Relaxed structures: Im-3m Li(100) on Fddd TiGe2(111)

8 cells of Li(100) on 4 of TiGe2(111), with [01-1] along [1-10]; the film is strained by +1.2% and −0.8% in the plane and −0.2% along its normal. The learned potential PET-MAD placed the film on the substrate, for up to three pairs of terminations. DFT then relaxed up to 6 Å on each side of the interface, with the rest of the substrate held and the rest of the film rigid, and the same atoms of each slab alone.

The interface (Ge48Li56Ti24), relaxed in r2SCAN+rVV10:
128
Lattice="4.9729 0 0 0.0858 19.5078 0 0 0 35.84" pbc="T T F"
Ge 1.297 2.634 6.944
Ge 2.562 7.51 6.944
Ge 3.826 12.387 6.944
Ge 0.118 17.264 6.944
Ge 2.732 0.472 7.586
Ge 3.997 5.349 7.586
Ge 0.288 10.226 7.586
Ge 1.553 15.103 7.586
Ti 3.845 2.826 8.009
Ti 0.136 7.703 8.009
Ti 1.401 12.58 8.009
Ti 2.666 17.457 8.009
Ti 1.393 4.829 8.897
Ti 2.658 9.706 8.897
Ti 3.923 14.583 8.897
Ti 0.214 19.46 8.897
Ge 1.385 2.207 9.393
Ge 2.65 7.083 9.393
Ge 3.914 11.96 9.393
Ge 0.206 16.837 9.393
Ge 3.841 4.207 10.197
Ge 0.133 9.084 10.197
Ge 1.398 13.961 10.197
Ge 2.663 18.838 10.197
Ge 3.865 1.59 10.547
Ge 0.157 6.467 10.547
Ge 1.422 11.344 10.547
Ge 2.687 16.221 10.547
Ge 1.351 3.561 11.56
Ge 2.616 8.438 11.56
Ge 3.881 13.315 11.56
Ge 0.172 18.192 11.56
Ti 1.341 0.946 11.843
Ti 2.606 5.823 11.843
Ti 3.871 10.7 11.843
Ti 0.162 15.577 11.843
Ti 3.829 2.887 12.823
Ti 0.121 7.784 12.795
Ti 1.389 12.649 12.814
Ti 2.622 17.519 12.832
Ge 3.755 0.321 13.248
Ge 0.052 5.213 13.208
Ge 1.322 10.086 13.226
Ge 2.584 14.965 13.235
Ge 1.229 2.151 14.13
Ge 2.52 7.099 14.107
Ge 3.799 11.95 14.094
Ge 5.019 16.814 14.103
Ge 2.51 4.446 14.408
Ge 0.091 14.193 14.439
Ge 3.833 9.311 14.469
Ge 1.367 19.036 14.531
Ti 4.955 3.899 15.613
Ge 0.078 6.506 15.611
Ti 2.577 13.63 15.618
Ti 1.3 8.776 15.735
Ge 1.397 11.358 15.657
Ti 3.83 18.464 15.655
Ge 3.833 1.528 15.798
Ge 2.424 16.239 15.776
Ti 2.594 5.83 16.55
Ti 3.91 10.729 16.557
Ti 4.846 15.599 16.572
Ti 1.345 0.879 16.677
Ge 2.221 3.304 17.028
Ge 3.645 8.119 17.211
Ge 4.952 13.062 17.192
Ge 0.856 17.922 17.448
Ge 0.442 5.28 18.008
Li 4.691 2.761 18.114
Ge 1.934 10.055 18.116
Li 1.83 14.984 18.198
Li 3.16 17.115 18.326
Li 3.879 0.209 18.372
Li 2.627 12.481 18.453
Li 1.531 7.523 18.617
Li 3.198 4.515 19.114
Li 4.578 9.561 19.098
Ge 4.219 14.622 19.221
Ge 2.033 2.026 19.252
Li 1.63 19.167 19.771
Li 4.128 6.907 19.934
Li 0.226 16.794 19.889
Li 4.855 12.146 19.988
Li 1.097 4.369 20.43
Li 4.406 1.994 20.591
Li 2.027 9.66 20.615
Li 1.943 14.351 20.663
Li 1.942 2.036 21.94
Li 4.441 14.439 21.922
Li 1.778 6.997 21.971
Li 2.202 16.915 21.978
Li 4.399 19.021 21.985
Li 4.043 4.659 22.204
Li 4.472 9.429 22.161
Li 2.032 11.919 22.245
Li 4.367 2.145 23.836
Li 1.891 4.584 23.836
Li 4.388 7.022 23.836
Li 1.913 9.461 23.836
Li 4.41 11.899 23.836
Li 1.934 14.338 23.836
Li 4.431 16.776 23.836
Li 1.955 19.215 23.836
Li 1.878 2.147 25.517
Li 4.375 4.586 25.517
Li 1.899 7.024 25.517
Li 4.397 9.463 25.517
Li 1.921 11.901 25.517
Li 4.418 14.34 25.517
Li 1.942 16.778 25.517
Li 4.439 19.217 25.517
Li 4.363 2.152 27.186
Li 1.888 4.591 27.186
Li 4.385 7.029 27.186
Li 1.909 9.468 27.186
Li 4.406 11.906 27.186
Li 1.93 14.345 27.186
Li 4.428 16.783 27.186
Li 1.952 19.222 27.186
Li 1.873 2.154 29.031
Li 4.37 4.592 29.031
Li 1.894 7.031 29.031
Li 4.392 9.469 29.031
Li 1.916 11.908 29.031
Li 4.413 14.346 29.031
Li 1.937 16.785 29.031
Li 4.435 19.223 29.031

The strained slab of Im-3m Li(100) alone (Li56), relaxed in r2SCAN+rVV10:
56
Lattice="4.9729 0 0 0.0858 19.5078 0 0 0 24" pbc="T T F"
Li 1.876 2.142 6.804
Li 4.373 4.581 6.804
Li 1.897 7.019 6.804
Li 4.394 9.458 6.804
Li 1.919 11.896 6.804
Li 4.416 14.335 6.804
Li 1.94 16.773 6.804
Li 4.437 19.212 6.804
Li 4.366 2.14 8.649
Li 1.89 4.579 8.649
Li 4.387 7.017 8.649
Li 1.911 9.456 8.649
Li 4.409 11.894 8.649
Li 1.933 14.333 8.649
Li 4.43 16.771 8.649
Li 1.954 19.21 8.649
Li 1.881 2.136 10.319
Li 4.378 4.575 10.319
Li 1.903 7.013 10.319
Li 4.4 9.452 10.319
Li 1.924 11.89 10.319
Li 4.421 14.329 10.319
Li 1.946 16.767 10.319
Li 4.443 19.206 10.319
Li 4.37 2.134 12.001
Li 1.894 4.572 12.001
Li 4.391 7.011 12.001
Li 1.915 9.449 12.001
Li 4.412 11.888 12.001
Li 1.937 14.326 12.001
Li 4.434 16.765 12.001
Li 1.958 19.203 12.001
Li 1.881 2.136 13.682
Li 4.378 4.574 13.682
Li 1.902 7.013 13.682
Li 4.399 9.451 13.682
Li 1.923 11.89 13.682
Li 4.421 14.328 13.682
Li 1.945 16.767 13.682
Li 4.442 19.205 13.682
Li 4.366 2.141 15.351
Li 1.89 4.579 15.351
Li 4.387 7.018 15.351
Li 1.912 9.456 15.351
Li 4.409 11.895 15.351
Li 1.933 14.333 15.351
Li 4.43 16.772 15.351
Li 1.954 19.21 15.351
Li 1.876 2.143 17.196
Li 4.373 4.581 17.196
Li 1.897 7.019 17.196
Li 4.394 9.458 17.196
Li 1.919 11.896 17.196
Li 4.416 14.335 17.196
Li 1.94 16.773 17.196
Li 4.437 19.212 17.196
